Relaxed structures: R-3c AlF3(01-12) on Fm-3m ZrO2(110)

3 cells of AlF3(01-12) on 4 of ZrO2(110), with [01-1-1] along [001]; the film is strained by +1.7% and −0.1% in the plane and −0.2% along its normal. The learned potential PET-MAD placed the film on the substrate, for up to three pairs of terminations. DFT then relaxed up to 6 Å on each side of the interface, with the rest of the substrate held and the rest of the film rigid, and the same atoms of each slab alone.

The strained slab of R-3c AlF3(01-12) alone (36 Al and 108 F atoms), relaxed in r2SCAN+rVV10:
144
Lattice="0 5.0807 0 -14.3704 0 0 0 0 34.56" pbc="T T F"
F -9.607 0.103 6.882
F -4.813 0.099 6.885
F -0.024 0.098 6.881
F -12.767 1.633 8.219
F -7.982 1.639 8.214
F -3.192 1.637 8.22
F -12.436 4.13 8.242
F -7.65 4.128 8.244
F -2.863 4.125 8.246
Al -13.88 0.174 8.461
Al -9.089 0.177 8.461
Al -4.3 0.175 8.465
Al -11.521 2.732 8.791
Al -6.732 2.732 8.79
Al -1.943 2.731 8.793
F -10.45 1.341 8.931
F -5.658 1.344 8.935
F -0.868 1.341 8.938
F -10.103 3.769 8.943
F -5.312 3.764 8.945
F -0.524 3.765 8.945
F -8.659 0.249 10.302
F -13.451 0.26 10.302
F -3.864 0.253 10.304
F -12.059 2.791 10.439
F -7.268 2.794 10.438
F -2.483 2.792 10.44
F -10.109 1.813 11.741
F -5.317 1.812 11.745
F -0.53 1.809 11.742
F -10.534 4.343 11.744
F -5.743 4.346 11.744
F -0.954 4.347 11.746
Al -13.906 0.335 12.058
Al -9.118 0.335 12.057
Al -4.325 0.334 12.058
Al -11.516 2.876 12.139
Al -6.724 2.877 12.139
Al -1.934 2.876 12.138
F -12.495 1.389 12.453
F -7.708 1.391 12.452
F -2.915 1.391 12.453
F -12.929 3.949 12.46
F -8.138 3.95 12.458
F -3.347 3.947 12.456
F -9.597 0.426 13.826
F -4.807 0.426 13.826
F -0.017 0.426 13.826
F -10.999 2.968 13.829
F -6.209 2.968 13.829
F -1.419 2.968 13.829
F -12.932 2.01 15.207
F -8.142 2.01 15.207
F -3.352 2.01 15.207
F -12.465 4.55 15.202
F -7.675 4.55 15.202
F -2.885 4.55 15.202
Al -13.896 0.518 15.556
Al -9.106 0.518 15.556
Al -4.316 0.518 15.556
Al -11.501 3.06 15.553
Al -6.711 3.06 15.553
Al -1.921 3.06 15.553
F -10.537 1.568 15.903
F -5.747 1.568 15.903
F -0.957 1.568 15.903
F -10.074 4.107 15.907
F -5.284 4.107 15.907
F -0.493 4.107 15.907
F -13.394 0.629 17.281
F -8.604 0.629 17.281
F -3.813 0.629 17.281
F -11.992 3.167 17.278
F -7.202 3.167 17.278
F -2.412 3.167 17.278
F -10.07 2.211 18.653
F -5.28 2.211 18.653
F -0.49 2.211 18.653
F -10.537 4.752 18.659
F -5.747 4.752 18.659
F -0.957 4.752 18.659
Al -13.896 0.72 19.004
Al -9.106 0.72 19.004
Al -4.316 0.72 19.004
Al -11.501 3.26 19.007
Al -6.711 3.26 19.007
Al -1.921 3.26 19.007
F -12.469 1.768 19.358
F -7.679 1.768 19.358
F -2.889 1.768 19.358
F -12.932 4.31 19.354
F -8.142 4.31 19.354
F -3.352 4.31 19.354
F -9.597 0.828 20.73
F -4.807 0.828 20.73
F -0.017 0.828 20.73
F -10.999 3.37 20.732
F -6.209 3.37 20.732
F -1.419 3.37 20.732
F -12.932 2.412 22.11
F -8.142 2.412 22.11
F -3.352 2.412 22.11
F -12.465 4.952 22.105
F -7.675 4.952 22.105
F -2.885 4.952 22.105
Al -13.899 0.921 22.424
Al -9.109 0.921 22.424
Al -4.319 0.921 22.424
Al -11.507 3.465 22.502
Al -6.717 3.465 22.502
Al -1.926 3.465 22.502
F -10.526 1.974 22.82
F -5.736 1.974 22.82
F -0.946 1.974 22.82
F -10.077 4.525 22.822
F -5.287 4.525 22.822
F -0.496 4.525 22.822
F -13.353 1.019 24.123
F -8.563 1.019 24.123
F -3.773 1.019 24.123
F -11.963 3.551 24.264
F -7.173 3.551 24.264
F -2.383 3.551 24.264
F -10.533 0.052 25.621
F -5.743 0.052 25.621
F -0.953 0.052 25.621
F -10.164 2.476 25.659
F -5.374 2.476 25.659
F -0.584 2.476 25.659
Al -13.892 1.075 25.771
Al -9.101 1.075 25.771
Al -4.311 1.075 25.771
Al -11.536 3.633 26.115
Al -6.745 3.633 26.115
Al -1.955 3.633 26.115
F -12.99 4.746 26.314
F -8.2 4.746 26.314
F -3.41 4.746 26.314
F -12.628 2.154 26.359
F -7.838 2.154 26.359
F -3.047 2.154 26.359
F -11.031 3.746 27.701
F -6.241 3.746 27.701
F -1.451 3.746 27.701
